Relaxed structures: P63mc BeO(10-10) on P-3m1 TiS2(0001)

6 cells of BeO(10-10) on 7 of TiS2(0001), with [1-211] along [5-4-10]; the film is strained by +3.4% and −3.1% in the plane and +0.3% along its normal. The learned potential PET-MAD placed the film on the substrate, for up to three pairs of terminations. DFT then relaxed up to 6 Å on each side of the interface, with the rest of the substrate held and the rest of the film rigid, and the same atoms of each slab alone.

The interface (84 Be, 84 O, 56 S and 28 Ti atoms), relaxed in r2SCAN+rVV10:
252
Lattice="-1.7061 8.8651 0 -6.8243 -5.9101 0 0 0 50.4" pbc="T T F"
S -6.826 -1.976 6.502
S -3.414 -1.976 6.502
S -5.12 0.979 6.502
S -1.708 0.979 6.502
S -6.826 3.934 6.502
S -3.414 3.934 6.502
S -1.708 6.889 6.502
Ti -5.123 -2.968 7.913
Ti -6.829 -0.013 7.913
Ti -3.417 -0.013 7.913
Ti -5.123 2.942 7.913
Ti -1.711 2.942 7.913
Ti -3.417 5.897 7.913
Ti -1.711 8.852 7.913
S -6.826 -3.945 9.318
S -5.12 -0.99 9.318
S -1.708 -0.99 9.318
S -6.826 1.965 9.318
S -3.414 1.965 9.318
S -5.12 4.92 9.318
S -1.708 4.92 9.318
S -6.824 -1.97 12.228
S -3.412 -1.97 12.228
S -5.118 0.985 12.228
S -1.706 0.985 12.228
S -6.824 3.94 12.228
S -3.412 3.94 12.228
S -1.706 6.895 12.228
Ti -5.118 -2.955 13.634
Ti -6.824 0 13.634
Ti -3.412 0 13.634
Ti 0 0 13.634
Ti -5.118 2.955 13.634
Ti -1.706 2.955 13.634
Ti -3.412 5.91 13.634
S -6.824 -3.94 15.041
S -5.118 -0.985 15.041
S -1.706 -0.985 15.041
S -6.824 1.97 15.041
S -3.412 1.97 15.041
S -5.118 4.925 15.041
S -1.706 4.925 15.041
S -6.824 -1.97 17.951
S -3.412 -1.97 17.951
S -5.118 0.985 17.951
S -1.706 0.985 17.951
S -6.824 3.94 17.951
S -3.412 3.94 17.951
S -1.706 6.895 17.951
Ti -5.118 -2.955 19.358
Ti -6.824 0 19.358
Ti -3.412 0 19.358
Ti 0 0 19.358
Ti -5.118 2.955 19.358
Ti -1.706 2.955 19.358
Ti -3.412 5.91 19.358
S -6.824 -3.94 20.765
S -5.118 -0.985 20.765
S -1.706 -0.985 20.765
S -6.824 1.97 20.765
S -3.412 1.97 20.765
S -5.118 4.925 20.765
S -1.706 4.925 20.765
S -3.433 -1.985 23.648
S -1.688 0.98 23.65
S -3.414 3.929 23.64
S -6.811 -1.978 23.685
S -5.139 0.974 23.664
S -6.832 3.932 23.684
S -1.682 6.889 23.669
Ti -3.394 0 25.029
Ti -3.408 5.911 25.035
Ti -5.11 -2.973 25.089
Ti -6.828 -0.021 25.093
Ti -5.101 2.945 25.056
Ti -1.714 2.952 25.063
Ti -1.715 8.852 25.084
S -1.72 -0.998 26.429
S -3.413 1.96 26.432
S -6.828 -3.953 26.497
S -5.09 -0.983 26.495
S -6.814 1.956 26.508
S -5.092 4.92 26.456
S -1.718 4.906 26.463
O -4.571 -3.952 29.24
O -6.278 -1.985 29.232
O -2.845 0.975 29.225
O -4.56 2.949 29.221
O -1.143 5.911 29.235
O -2.841 7.878 29.247
Be -3.435 -2.975 29.413
Be -5.137 -1 29.363
Be -0.007 -0.006 29.433
Be -6.835 0.985 29.389
Be -1.717 1.957 29.421
Be -3.431 3.927 29.417
Be -5.869 -3.35 29.873
O -3.739 -1.513 29.898
Be -7.568 -1.378 29.866
Be -2.451 -0.399 29.867
O -5.44 0.458 29.894
O -0.326 1.444 29.933
Be -4.156 1.571 29.853
O -7.144 2.431 29.929
O -2.033 3.415 29.912
Be -5.863 3.541 29.866
O -3.737 5.385 29.911
Be -2.444 6.498 29.873
O -5.441 -2.986 31.519
Be -4.185 -1.894 31.536
O -7.147 -1.017 31.515
O -2.031 -0.033 31.518
Be -5.887 0.073 31.531
O -3.734 1.937 31.512
Be -7.59 2.042 31.546
Be -2.477 3.028 31.545
O -5.438 3.908 31.518
Be -4.183 4.999 31.545
O -2.029 6.862 31.52
Be -0.77 1.058 31.55
O -6.298 -5.454 32.296
Be -5.01 -4.338 32.281
O -2.888 -2.497 32.29
Be -6.716 -2.367 32.281
Be -1.599 -1.384 32.281
O -4.593 -0.527 32.287
Be -3.307 0.586 32.279
O -6.295 1.439 32.291
O -1.182 2.428 32.294
Be -5.01 2.555 32.279
O -2.886 4.397 32.292
Be -1.597 5.511 32.281
Be -6.728 -5.824 33.846
Be -3.316 -2.869 33.846
O -6.297 -2.007 33.835
Be -5.022 -0.899 33.846
O -2.885 0.948 33.835
Be -6.728 1.071 33.846
Be -1.61 2.056 33.846
O -4.591 2.918 33.835
Be -3.316 4.026 33.846
O -6.297 4.888 33.835
O -1.179 5.873 33.835
O -2.885 7.843 33.835
Be -5.875 -3.362 34.627
O -3.739 -1.513 34.638
Be -7.581 -1.392 34.627
Be -2.463 -0.407 34.627
O -5.445 0.457 34.638
O -0.326 1.442 34.638
Be -4.169 1.563 34.627
O -7.151 2.427 34.638
O -2.033 3.412 34.638
Be -5.875 3.533 34.627
O -3.739 5.382 34.638
Be -2.463 6.488 34.627
O -5.444 -2.992 36.171
Be -4.169 -1.884 36.182
O -7.15 -1.022 36.171
O -2.031 -0.037 36.171
Be -5.875 0.086 36.182
Be -0.757 1.071 36.182
O -3.738 1.933 36.171
Be -7.581 2.056 36.182
Be -2.463 3.041 36.182
O -5.444 3.903 36.171
Be -4.169 5.011 36.182
O -2.031 6.858 36.171
O -6.298 -5.453 36.974
Be -5.022 -4.347 36.963
O -2.886 -2.498 36.974
Be -6.728 -2.377 36.963
Be -1.61 -1.392 36.963
O -4.592 -0.528 36.974
Be -3.316 0.578 36.963
O -6.298 1.442 36.974
O -1.179 2.427 36.974
Be -5.022 2.548 36.963
O -2.886 4.397 36.974
Be -1.61 5.503 36.963
Be -6.728 -5.824 38.518
Be -3.316 -2.869 38.518
O -6.297 -2.007 38.507
Be -5.022 -0.899 38.518
O -2.885 0.948 38.507
Be -6.728 1.071 38.518
Be -1.61 2.056 38.518
O -4.591 2.918 38.507
Be -3.316 4.026 38.518
O -6.297 4.888 38.507
O -1.179 5.873 38.507
O -2.885 7.843 38.507
Be -5.875 -3.362 39.299
O -3.739 -1.513 39.31
Be -7.581 -1.392 39.299
Be -2.463 -0.407 39.299
O -5.445 0.457 39.31
O -0.326 1.442 39.31
Be -4.169 1.563 39.299
O -7.151 2.427 39.31
O -2.033 3.412 39.31
Be -5.875 3.533 39.299
O -3.739 5.382 39.31
Be -2.463 6.488 39.299
O -5.443 -2.987 40.846
O -7.149 -1.017 40.846
O -2.03 -0.032 40.846
O -3.736 1.938 40.846
O -5.442 3.908 40.846
O -2.03 6.863 40.846
Be -4.157 -1.875 40.861
Be -5.863 0.095 40.861
Be -0.745 1.08 40.861
Be -7.569 2.065 40.861
Be -2.451 3.05 40.861
Be -4.157 5.02 40.861
O -6.292 -5.447 41.629
Be -5.035 -4.358 41.587
O -2.879 -2.492 41.629
Be -6.741 -2.388 41.587
Be -1.623 -1.403 41.587
O -4.585 -0.522 41.629
Be -3.329 0.567 41.587
O -6.292 1.448 41.629
O -1.173 2.433 41.629
Be -5.035 2.538 41.587
O -2.879 4.403 41.629
Be -1.623 5.492 41.587
O -4.587 -3.972 43.214
O -6.293 -2.002 43.214
O -1.175 -1.017 43.214
O -2.881 0.953 43.214
O -4.587 2.923 43.214
O -1.175 5.878 43.214
Be -6.717 -5.812 43.28
Be -3.304 -2.857 43.28
Be -5.011 -0.887 43.28
Be -6.717 1.083 43.28
Be -1.598 2.068 43.28
Be -3.304 4.038 43.28
Be -5.996 -3.468 43.694
Be -2.584 -0.513 43.694
Be -4.29 1.457 43.694
Be -5.996 3.427 43.694
Be -0.878 4.412 43.694
Be -2.584 6.382 43.694
O -3.71 -1.486 43.922
O -5.416 0.485 43.922
O -0.298 1.47 43.922
O -7.122 2.455 43.922
O -2.004 3.44 43.922
O -3.71 5.41 43.922

The strained slab of P63mc BeO(10-10) alone (84 Be and 84 O atoms), relaxed in r2SCAN+rVV10:
168
Lattice="-1.7061 8.8651 0 -6.8243 -5.9101 0 0 0 28" pbc="T T F"
O -4.561 -3.95 6.643
O -6.267 -1.98 6.643
O -1.148 -0.995 6.643
O -2.854 0.975 6.643
O -4.561 2.945 6.643
O -1.148 5.9 6.643
Be -3.437 -2.977 6.859
Be -5.143 -1.006 6.859
Be -0.024 -0.022 6.859
Be -6.849 0.963 6.859
Be -1.731 1.948 6.859
Be -3.437 3.918 6.859
Be -5.862 -3.354 7.277
O -3.739 -1.514 7.344
Be -7.568 -1.384 7.277
Be -2.45 -0.399 7.277
O -5.445 0.456 7.344
O -0.327 1.441 7.344
Be -4.156 1.571 7.277
O -7.151 2.426 7.344
O -2.033 3.411 7.344
Be -5.862 3.541 7.277
O -3.739 5.381 7.344
Be -2.45 6.496 7.277
O -5.438 -2.987 8.943
O -7.144 -1.017 8.943
O -2.026 -0.032 8.943
O -3.732 1.938 8.943
O -5.438 3.908 8.943
O -2.026 6.863 8.943
Be -4.18 -1.897 8.976
Be -5.886 0.073 8.976
Be -0.768 1.058 8.976
Be -7.593 2.043 8.976
Be -2.474 3.028 8.976
Be -4.18 4.998 8.976
O -6.297 -5.453 9.722
O -2.885 -2.498 9.722
Be -6.714 -2.368 9.707
O -4.59 -0.528 9.723
Be -3.301 0.587 9.707
O -6.297 1.442 9.722
O -1.178 2.427 9.722
Be -5.008 2.557 9.707
O -2.884 4.397 9.722
Be -6.714 4.527 9.707
Be -1.596 5.512 9.707
Be -3.302 7.482 9.707
Be -6.728 -5.824 11.274
Be -3.315 -2.869 11.274
O -6.296 -2.007 11.263
Be -5.021 -0.899 11.274
O -2.884 0.948 11.263
Be -6.728 1.071 11.274
Be -1.609 2.056 11.274
O -4.59 2.918 11.263
Be -3.315 4.026 11.274
O -6.296 4.888 11.263
O -1.178 5.873 11.263
O -2.884 7.843 11.263
Be -5.874 -3.362 12.056
O -3.738 -1.514 12.066
Be -7.58 -1.392 12.056
Be -2.462 -0.407 12.056
O -5.444 0.456 12.066
O -0.326 1.441 12.066
Be -4.168 1.563 12.056
O -7.15 2.426 12.066
O -2.032 3.411 12.066
Be -5.874 3.533 12.056
O -3.738 5.381 12.066
Be -2.462 6.488 12.056
O -5.443 -2.992 13.599
Be -4.168 -1.884 13.61
O -7.149 -1.022 13.599
O -2.031 -0.037 13.599
Be -5.875 0.086 13.61
Be -0.756 1.071 13.61
O -3.737 1.933 13.599
Be -7.581 2.056 13.61
Be -2.462 3.041 13.61
O -5.443 3.903 13.599
Be -4.168 5.011 13.61
O -2.031 6.858 13.599
O -6.297 -5.454 14.402
Be -5.021 -4.347 14.391
O -2.885 -2.499 14.402
Be -6.727 -2.377 14.391
Be -1.609 -1.392 14.391
O -4.591 -0.529 14.402
Be -3.315 0.578 14.391
O -6.297 1.441 14.402
O -1.179 2.426 14.402
Be -5.021 2.548 14.391
O -2.885 4.396 14.402
Be -1.609 5.503 14.391
Be -6.728 -5.824 15.946
Be -3.315 -2.869 15.946
O -6.296 -2.007 15.935
Be -5.021 -0.899 15.946
O -2.884 0.948 15.935
Be -6.728 1.071 15.946
Be -1.609 2.056 15.946
O -4.59 2.918 15.935
Be -3.315 4.026 15.946
O -6.296 4.888 15.935
O -1.178 5.873 15.935
O -2.884 7.843 15.935
Be -5.874 -3.362 16.727
O -3.738 -1.514 16.738
Be -7.58 -1.392 16.727
Be -2.462 -0.407 16.727
O -5.444 0.456 16.738
O -0.326 1.441 16.738
Be -4.168 1.563 16.727
O -7.15 2.426 16.738
O -2.032 3.411 16.738
Be -5.874 3.533 16.727
O -3.738 5.381 16.738
Be -2.462 6.488 16.727
O -5.442 -2.988 18.274
Be -4.156 -1.875 18.29
O -7.148 -1.018 18.274
O -2.03 -0.033 18.274
Be -5.863 0.095 18.29
Be -0.744 1.08 18.29
O -3.736 1.937 18.274
Be -7.569 2.065 18.29
Be -2.45 3.05 18.29
O -5.442 3.907 18.274
Be -4.156 5.02 18.29
O -2.03 6.862 18.274
Be -5.034 -4.358 19.015
Be -6.74 -2.388 19.015
Be -1.622 -1.403 19.015
Be -3.328 0.567 19.015
Be -5.034 2.537 19.015
Be -1.622 5.492 19.015
O -6.291 -5.448 19.057
O -2.879 -2.493 19.057
O -4.585 -0.523 19.057
O -6.291 1.447 19.057
O -1.173 2.432 19.057
O -2.879 4.402 19.057
O -4.587 -3.973 20.643
O -6.293 -2.003 20.643
O -1.175 -1.018 20.643
O -2.881 0.952 20.643
O -4.587 2.922 20.643
O -1.175 5.877 20.643
Be -6.716 -5.813 20.708
Be -3.304 -2.858 20.708
Be -5.01 -0.888 20.708
Be -6.716 1.082 20.708
Be -1.598 2.067 20.708
Be -3.304 4.037 20.708
Be -5.995 -3.468 21.122
Be -2.583 -0.513 21.122
Be -4.289 1.457 21.122
Be -5.995 3.427 21.122
Be -0.877 4.412 21.122
Be -2.583 6.382 21.122
O -3.71 -1.486 21.35
O -5.416 0.484 21.35
O -0.297 1.469 21.35
O -7.122 2.454 21.35
O -2.003 3.439 21.35
O -3.71 5.409 21.35
